Relaxed structures from a DFT study of Al substituting for Cu at the (112)[1-10] symmetric tilt grain boundary in θ-CuAl2

They can include metastable forms and reference structures, such as a clean host or a free molecule. Learned potentials proposed many of the starting structures, and made any amorphous part.

A slab (93 Al and 45 Cu atoms), relaxed in r2SCAN with the first 26 atoms held:
138
Lattice="8.4873 4.8752 0 0 9.7504 0 0 0 36.73" pbc="T T F"
Al 4.653 9.861 16.33
Cu 5.326 12.283 16.344
Cu 1.134 2.365 16.442
Cu 1.128 7.278 16.404
Cu 5.34 7.372 16.353
Al 7.498 8.501 16.944
Al 7.402 13.268 17.236
Al 3.289 3.054 17.622
Al 3.202 7.982 17.62
Al 0.022 5.878 18.091
Al 8.321 5.877 18.073
Cu 2.542 5.522 18.235
Cu 2.274 10.495 18.33
Al 5.314 6.227 18.544
Cu 5.461 8.673 18.502
Al 5.428 11.358 18.605
Al 1.071 3.484 19.176
Al 1.094 8.432 19.334
Cu 7.394 7.242 19.864
Cu 7.496 12.094 19.878
Cu 3.29 2.313 19.969
Cu 3.291 7.186 19.957
Al 6.75 4.679 20.083
Al 3.899 9.619 20.14
Al 6.899 9.654 20.135
Al 3.986 4.658 20.159
Al 3.203 8.316 6.542
Al 3.198 3.481 6.975
Cu 3.196 6.043 7.176
Al 7.553 6.232 7.543
Al 7.321 11.103 7.54
Al 1.126 4.963 7.659
Al 5.256 4.969 7.691
Cu 1.131 7.436 7.793
Cu 5.267 7.444 7.806
Cu 1.135 2.539 7.92
Cu 5.262 12.295 7.932
Al 1.747 9.946 7.955
Al 4.638 9.95 7.977
Al 7.389 8.649 8.604
Al 7.489 13.52 8.595
Al 3.202 7.393 9.349
Al 3.202 2.401 9.47
Cu 1.092 3.79 10.005
Cu 5.31 3.796 10.025
Al 0.332 6.222 10.023
Al 6.062 6.238 10.046
Cu 1.067 8.616 10.01
Cu 5.323 8.627 10.04
Al 0.314 1.348 10.063
Al 6.083 11.11 10.081
Al 3.199 5.057 10.683
Al 3.193 9.833 10.71
Al 7.439 8.579 11.436
Al 7.437 13.453 11.435
Al 1.837 2.515 12.096
Cu 1.073 4.947 12.103
Cu 5.316 4.962 12.131
Al 1.841 7.39 12.089
Al 4.541 7.404 12.113
Cu 1.063 9.822 12.105
Cu 5.32 9.841 12.146
Al 4.557 12.285 12.12
Al 7.439 6.229 12.746
Al 7.439 11.101 12.752
Al 3.194 4.884 13.523
Al 3.19 9.728 13.518
Cu 1.065 1.269 14.181
Al 0.256 3.646 14.151
Al 6.097 3.706 14.21
Cu 1.057 6.145 14.175
Cu 5.323 6.173 14.214
Al 0.27 8.528 14.165
Al 6.085 8.587 14.226
Cu 5.314 11.037 14.23
Al 3.187 2.528 14.851
Al 3.191 7.406 14.862
Al 7.441 5.952 15.543
Al 7.45 10.951 15.56
Al 1.779 4.774 16.071
Al 1.817 9.681 16.084
Al 4.598 4.947 16.241
Al 1.147 1.104 20.709
Al 1.185 5.893 20.695
Al 5.376 7.282 21.398
Al 5.403 12.126 21.387
Cu 7.513 6.039 22.041
Al 2.468 3.539 22.141
Cu 3.273 6.005 22.136
Al 2.493 8.41 22.135
Al 8.304 8.426 22.087
Cu 7.55 10.932 22.093
Al 8.315 13.329 22.068
Cu 3.272 10.899 22.158
Al 5.39 4.735 22.75
Al 5.398 9.607 22.733
Al 1.14 1.227 23.543
Al 1.157 6.099 23.552
Cu 7.522 4.836 24.126
Al 6.728 7.258 24.139
Cu 7.526 9.704 24.15
Al 6.739 12.144 24.148
Cu 3.247 4.796 24.232
Al 3.997 7.251 24.245
Cu 3.249 9.679 24.219
Al 4 2.385 24.259
Al 1.146 3.564 24.912
Al 1.152 8.45 24.895
Al 5.365 4.922 25.514
Al 5.36 9.754 25.479
Al 8.348 6.113 26.228
Cu 7.479 8.453 26.209
Cu 7.526 13.356 26.205
Al 2.497 6.088 26.319
Al 2.539 10.936 26.349
Al 8.328 10.976 26.256
Cu 3.229 3.59 26.409
Cu 3.24 8.499 26.364
Al 5.377 12.152 26.887
Al 5.3 7.261 27.019
Al 1.007 3.67 27.768
Al 1.059 8.515 27.778
Al 6.542 4.978 27.899
Al 6.452 9.868 27.863
Al 3.616 4.958 28.474
Cu 7.356 7.351 28.507
Cu 7.37 12.207 28.511
Cu 3.253 7.292 28.623
Al 3.509 9.675 28.612
Al 3.285 2.461 28.88
Al 0.931 1.17 28.982
Al 1.056 6.092 28.97
Cu 5.369 3.686 29.649
Cu 5.413 8.579 29.653
Al 5.443 6.216 30.009
Al 7.768 9.351 30.15
Al 5.554 11.047 30.08
Al 7.68 4.445 30.262

A slab (93 Al and 45 Cu atoms), relaxed in r2SCAN with the first 26 atoms held:
138
Lattice="8.4873 4.8752 0 0 9.7504 0 0 0 36.73" pbc="T T F"
Al 4.653 9.861 16.33
Cu 5.326 12.283 16.344
Cu 1.134 2.365 16.442
Cu 1.128 7.278 16.404
Cu 5.34 7.372 16.353
Al 7.498 8.501 16.944
Al 7.402 13.268 17.236
Al 3.289 3.054 17.622
Al 3.202 7.982 17.62
Al 0.022 5.878 18.091
Al 8.321 5.877 18.073
Cu 2.542 5.522 18.235
Cu 2.274 10.495 18.33
Al 5.314 6.227 18.544
Cu 5.461 8.673 18.502
Al 5.428 11.358 18.605
Al 1.071 3.484 19.176
Al 1.094 8.432 19.334
Cu 7.394 7.242 19.864
Cu 7.496 12.094 19.878
Cu 3.29 2.313 19.969
Cu 3.291 7.186 19.957
Al 6.75 4.679 20.083
Al 3.899 9.619 20.14
Al 6.899 9.654 20.135
Al 3.986 4.658 20.159
Al 3.204 8.313 6.541
Al 3.2 3.48 6.977
Cu 3.197 6.041 7.177
Al 7.555 6.229 7.543
Al 7.322 11.1 7.538
Al 1.126 4.961 7.658
Al 5.259 4.968 7.689
Cu 1.132 7.434 7.792
Cu 5.269 7.442 7.806
Cu 1.137 2.538 7.921
Cu 5.263 12.293 7.932
Al 1.749 9.944 7.954
Al 4.638 9.948 7.977
Al 7.39 8.647 8.604
Al 7.49 13.517 8.595
Al 3.203 7.393 9.348
Al 3.203 2.399 9.471
Cu 1.093 3.789 10.005
Cu 5.311 3.795 10.024
Al 0.333 6.221 10.022
Al 6.064 6.237 10.045
Cu 1.067 8.615 10.009
Cu 5.325 8.625 10.041
Al 0.315 1.347 10.062
Al 6.084 11.109 10.081
Al 3.2 5.057 10.683
Al 3.194 9.83 10.71
Al 7.44 8.578 11.436
Al 7.437 13.452 11.435
Al 1.838 2.513 12.096
Cu 1.074 4.946 12.102
Cu 5.317 4.962 12.13
Al 1.841 7.389 12.088
Al 4.541 7.404 12.113
Cu 1.064 9.821 12.105
Cu 5.322 9.841 12.146
Al 4.558 12.284 12.12
Al 7.439 6.228 12.747
Al 7.44 11.1 12.752
Al 3.195 4.884 13.524
Al 3.19 9.728 13.518
Cu 1.066 1.268 14.181
Al 0.256 3.645 14.15
Al 6.098 3.706 14.21
Cu 1.058 6.144 14.175
Cu 5.324 6.173 14.213
Al 0.271 8.527 14.164
Al 6.085 8.587 14.227
Cu 5.314 11.037 14.23
Al 3.188 2.527 14.851
Al 3.191 7.407 14.861
Al 7.441 5.951 15.543
Al 7.451 10.951 15.56
Al 1.779 4.774 16.071
Al 1.817 9.681 16.085
Al 4.597 4.947 16.24
Al 1.147 1.102 20.711
Al 1.184 5.893 20.692
Al 5.38 7.292 21.395
Al 5.403 12.12 21.39
Cu 7.514 6.037 22.045
Al 2.466 3.54 22.132
Cu 3.276 6.018 22.127
Al 2.496 8.419 22.142
Al 8.303 8.427 22.09
Cu 7.551 10.931 22.095
Al 8.318 13.328 22.074
Cu 3.276 10.898 22.157
Al 5.401 4.74 22.724
Al 5.402 9.606 22.755
Al 1.145 1.222 23.544
Al 1.157 6.115 23.544
Cu 7.534 4.838 24.139
Al 4.008 2.393 24.238
Cu 3.246 4.818 24.202
Al 4.017 7.27 24.24
Al 6.75 7.26 24.16
Cu 3.266 9.69 24.234
Cu 7.529 9.7 24.158
Al 6.746 12.14 24.158
Al 1.139 3.562 24.888
Al 1.163 8.46 24.915
Al 5.367 4.933 25.453
Al 5.383 9.774 25.533
Cu 7.499 8.452 26.248
Al 8.349 10.986 26.218
Cu 7.517 13.344 26.213
Cu 3.236 3.65 26.323
Al 2.518 6.114 26.319
Al 8.338 6.076 26.29
Al 2.544 10.963 26.339
Cu 3.257 8.509 26.379
Al 5.319 12.142 26.941
Al 5.333 7.289 26.997
Al 1.047 3.639 27.734
Al 6.364 4.921 27.845
Al 1.083 8.555 27.797
Al 6.564 9.928 27.924
Cu 3.275 2.442 28.518
Al 3.469 4.859 28.542
Cu 7.407 7.173 28.533
Cu 7.346 12.31 28.543
Cu 3.272 7.283 28.608
Al 3.634 9.769 28.597
Al 0.98 6.089 28.912
Al 1.183 1.257 28.978
Cu 5.462 8.501 29.561
Al 5.268 3.483 29.893
Al 5.36 6.177 29.973
Al 7.778 4.695 30.067
Al 7.927 9.069 30.144
Al 5.772 10.782 30.327

A slab (93 Al and 45 Cu atoms), relaxed in r2SCAN with the first 26 atoms held:
138
Lattice="8.4873 4.8752 0 0 9.7504 0 0 0 36.73" pbc="T T F"
Al 4.653 9.861 16.33
Cu 5.326 12.283 16.344
Cu 1.134 2.365 16.442
Cu 1.128 7.278 16.404
Cu 5.34 7.372 16.353
Al 7.498 8.501 16.944
Al 7.402 13.268 17.236
Al 3.289 3.054 17.622
Al 3.202 7.982 17.62
Al 0.022 5.878 18.091
Al 8.321 5.877 18.073
Cu 2.542 5.522 18.235
Cu 2.274 10.495 18.33
Al 5.314 6.227 18.544
Cu 5.461 8.673 18.502
Al 5.428 11.358 18.605
Al 1.071 3.484 19.176
Al 1.094 8.432 19.334
Cu 7.394 7.242 19.864
Cu 7.496 12.094 19.878
Cu 3.29 2.313 19.969
Cu 3.291 7.186 19.957
Al 6.75 4.679 20.083
Al 3.899 9.619 20.14
Al 6.899 9.654 20.135
Al 3.986 4.658 20.159
Al 3.203 8.558 6.381
Al 3.199 6.124 6.651
Al 3.2 3.345 6.776
Al 7.52 6.214 7.551
Al 7.351 11.084 7.55
Al 1.168 4.926 7.743
Al 5.207 4.935 7.782
Cu 1.175 7.396 7.774
Cu 5.225 7.408 7.785
Cu 1.132 2.528 7.9
Al 1.665 9.922 7.941
Cu 5.266 12.285 7.913
Al 4.701 9.932 7.977
Al 7.373 8.63 8.596
Al 7.504 13.502 8.587
Al 3.202 7.383 9.3
Al 3.203 2.444 9.421
Cu 1.091 3.778 10.012
Cu 5.312 3.783 10.035
Al 0.344 6.226 10.04
Cu 1.078 8.612 10.007
Cu 5.314 8.622 10.039
Al 0.308 1.351 10.064
Al 6.054 6.242 10.065
Al 6.094 11.111 10.086
Al 3.199 5.07 10.687
Al 3.195 9.845 10.686
Al 7.436 8.578 11.431
Al 7.443 13.452 11.429
Al 1.845 2.513 12.091
Cu 1.074 4.945 12.109
Cu 5.318 4.96 12.138
Al 1.842 7.389 12.097
Al 4.54 7.403 12.123
Cu 1.071 9.822 12.1
Cu 5.317 9.84 12.143
Al 4.553 12.282 12.117
Al 7.438 6.227 12.746
Al 7.442 11.1 12.752
Al 3.195 4.878 13.527
Al 3.191 9.736 13.517
Cu 1.065 1.268 14.177
Al 0.259 3.646 14.154
Al 6.096 3.706 14.215
Cu 1.057 6.146 14.181
Cu 5.324 6.172 14.219
Al 0.27 8.527 14.163
Al 6.087 8.585 14.227
Cu 5.316 11.037 14.227
Al 3.188 2.528 14.853
Al 3.192 7.405 14.856
Al 7.443 5.955 15.542
Al 7.45 10.955 15.56
Al 1.784 4.773 16.071
Al 1.817 9.682 16.083
Al 4.599 4.947 16.245
Al 1.145 1.106 20.708
Al 1.187 5.893 20.692
Al 5.377 7.289 21.395
Al 5.403 12.124 21.386
Cu 7.511 6.038 22.041
Al 2.466 3.541 22.135
Cu 3.276 6.014 22.137
Al 2.489 8.415 22.136
Al 8.303 8.424 22.087
Cu 7.553 10.93 22.09
Al 8.313 13.327 22.068
Cu 3.272 10.901 22.158
Al 5.395 4.733 22.739
Al 5.398 9.606 22.741
Al 1.137 1.229 23.54
Al 1.156 6.106 23.551
Cu 7.525 4.834 24.131
Al 6.742 7.261 24.149
Cu 7.528 9.705 24.148
Al 6.742 12.14 24.149
Cu 3.246 4.809 24.216
Cu 3.246 9.689 24.221
Al 4.004 2.392 24.257
Al 4.003 7.266 24.251
Al 1.147 3.568 24.907
Al 1.148 8.448 24.905
Al 5.361 4.917 25.486
Al 5.361 9.791 25.488
Al 8.351 6.103 26.234
Cu 7.504 8.458 26.217
Al 8.348 10.981 26.241
Cu 7.505 13.339 26.209
Al 2.529 6.091 26.349
Cu 3.231 3.636 26.36
Cu 3.234 8.511 26.358
Al 2.533 10.966 26.355
Al 5.31 7.292 26.992
Al 5.311 12.17 26.989
Al 1.042 3.64 27.781
Al 6.479 5.001 27.847
Al 1.042 8.516 27.777
Al 6.475 9.876 27.85
Cu 7.359 7.352 28.54
Cu 7.358 12.229 28.535
Cu 3.262 2.385 28.594
Al 3.436 4.826 28.608
Cu 3.258 7.261 28.591
Al 3.433 9.699 28.616
Al 1.009 1.215 28.954
Al 1.006 6.091 28.951
Cu 5.366 3.723 29.606
Cu 5.365 8.6 29.611
Al 5.341 6.228 29.931
Al 5.34 11.103 29.935
Al 7.641 4.584 30.19
Al 7.639 9.466 30.195

A slab (92 Al and 46 Cu atoms), relaxed in r2SCAN with the first 26 atoms held:
138
Lattice="8.4873 4.8752 0 0 9.7504 0 0 0 36.73" pbc="T T F"
Al 4.653 9.861 16.33
Cu 5.326 12.283 16.344
Cu 1.134 2.365 16.442
Cu 1.128 7.278 16.404
Cu 5.34 7.372 16.353
Al 7.498 8.501 16.944
Al 7.402 13.268 17.236
Al 3.289 3.054 17.622
Al 3.202 7.982 17.62
Al 0.022 5.878 18.091
Al 8.321 5.877 18.073
Cu 2.542 5.522 18.235
Cu 2.274 10.495 18.33
Al 5.314 6.227 18.544
Cu 5.461 8.673 18.502
Al 5.428 11.358 18.605
Al 1.071 3.484 19.176
Al 1.094 8.432 19.334
Cu 7.394 7.242 19.864
Cu 7.496 12.094 19.878
Cu 3.29 2.313 19.969
Cu 3.291 7.186 19.957
Al 6.75 4.679 20.083
Al 3.899 9.619 20.14
Al 6.899 9.654 20.135
Al 3.986 4.658 20.159
Al 3.201 8.314 6.541
Al 3.196 3.48 6.976
Cu 3.195 6.042 7.177
Al 7.551 6.229 7.543
Al 7.319 11.101 7.539
Al 1.125 4.962 7.66
Al 5.255 4.968 7.692
Cu 1.129 7.435 7.792
Cu 5.266 7.442 7.806
Cu 1.133 2.538 7.921
Cu 5.26 12.293 7.932
Al 1.748 9.945 7.956
Al 4.638 9.948 7.976
Al 7.387 8.647 8.603
Al 7.487 13.518 8.595
Al 3.2 7.393 9.348
Al 3.2 2.4 9.47
Cu 1.09 3.789 10.005
Cu 5.308 3.795 10.026
Al 0.33 6.221 10.023
Al 6.06 6.237 10.046
Cu 1.065 8.615 10.01
Cu 5.322 8.626 10.041
Al 0.312 1.347 10.063
Al 6.081 11.108 10.081
Al 3.197 5.057 10.682
Al 3.191 9.832 10.71
Al 7.437 8.579 11.436
Al 7.435 13.453 11.435
Al 1.835 2.514 12.096
Cu 1.072 4.947 12.102
Cu 5.314 4.962 12.131
Al 1.839 7.389 12.088
Al 4.538 7.404 12.114
Cu 1.062 9.821 12.105
Cu 5.319 9.841 12.146
Al 4.556 12.284 12.121
Al 7.438 6.227 12.747
Al 7.438 11.1 12.752
Al 3.193 4.884 13.523
Al 3.189 9.728 13.518
Cu 1.065 1.268 14.181
Al 0.255 3.646 14.151
Al 6.097 3.706 14.21
Cu 1.057 6.145 14.175
Cu 5.323 6.172 14.213
Al 0.27 8.527 14.165
Al 6.084 8.587 14.227
Cu 5.313 11.037 14.23
Al 3.187 2.527 14.851
Al 3.191 7.406 14.861
Al 7.441 5.952 15.543
Al 7.45 10.952 15.559
Al 1.781 4.774 16.07
Al 1.817 9.681 16.084
Al 4.599 4.947 16.242
Al 1.144 1.103 20.708
Al 1.185 5.896 20.693
Al 5.377 7.289 21.394
Al 5.403 12.125 21.386
Cu 7.509 6.039 22.043
Al 2.465 3.542 22.136
Cu 3.275 6.016 22.137
Al 2.488 8.416 22.136
Al 8.302 8.424 22.088
Cu 7.551 10.93 22.091
Al 8.312 13.328 22.069
Cu 3.271 10.902 22.159
Al 5.394 4.734 22.74
Al 5.397 9.607 22.74
Al 1.136 1.23 23.541
Al 1.154 6.109 23.551
Cu 7.524 4.835 24.133
Al 6.74 7.263 24.15
Cu 7.527 9.707 24.15
Cu 3.244 4.811 24.217
Cu 3.244 9.69 24.222
Al 6.742 12.141 24.151
Al 4.002 2.394 24.257
Al 4.001 7.267 24.252
Al 1.146 3.57 24.908
Al 1.147 8.45 24.907
Al 5.36 4.92 25.488
Al 5.36 9.794 25.486
Al 8.349 6.106 26.235
Cu 7.502 8.461 26.219
Al 8.346 10.981 26.244
Cu 7.504 13.34 26.211
Cu 3.229 3.638 26.36
Al 2.528 6.094 26.351
Cu 3.233 8.514 26.361
Al 2.532 10.968 26.356
Al 5.308 7.292 26.992
Al 5.309 12.173 26.991
Al 1.041 3.644 27.782
Al 6.48 5.003 27.849
Al 1.04 8.518 27.778
Al 6.467 9.878 27.85
Cu 7.357 7.357 28.541
Cu 7.357 12.228 28.537
Cu 3.259 2.388 28.596
Al 3.436 4.828 28.609
Cu 3.258 7.264 28.593
Al 3.429 9.702 28.62
Al 1.004 1.218 28.953
Al 1.008 6.095 28.956
Cu 5.365 3.726 29.608
Cu 5.362 8.602 29.613
Al 5.341 6.23 29.932
Al 5.337 11.106 29.939
Al 7.641 4.582 30.191
Al 7.635 9.475 30.193
